Relaxed structures from a DFT study of gaseous Si(SiCl3)Cl; name: chloro(trichlorosilyl)silicon

They can include metastable forms and fragments. An ion may have rearranged or come apart. Learned potentials proposed many of the starting structures.

The neutral form of Si(SiCl3)Cl (4 Cl and 2 Si atoms, singlet), relaxed in ωB97X-D3(BJ):
6
pbc="F F F"
Si 0.733 0.17 1.802
Cl -0.043 2.301 -1.078
Si -0.139 0.374 -0.404
Cl 0.71 -0.825 -1.814
Cl -2.114 -0.128 -0.206
Cl 0.853 -1.892 1.7

The cation of Si(SiCl3)Cl (4 Cl and 2 Si atoms, charge +1, doublet), relaxed in ωB97X-D3(BJ):
6
pbc="F F F"
Si 0.776 -0.516 1.521
Cl 0.179 2.554 -0.241
Si -0.191 0.614 -0.435
Cl 0.73 -0.272 -1.961
Cl -2.097 0.089 -0.167
Cl 0.602 -2.469 1.284

The anion of Si(SiCl3)Cl (4 Cl and 2 Si atoms, charge -1, doublet), relaxed in ωB97X-D3(BJ):
6
pbc="F F F"
Si 0.203 1.445 1.393
Cl -1.18 -1.812 0.033
Si 0.306 -0.34 -0.082
Cl 0.331 0.067 -2.136
Cl 2.076 -1.429 0.209
Cl -1.735 2.07 0.583
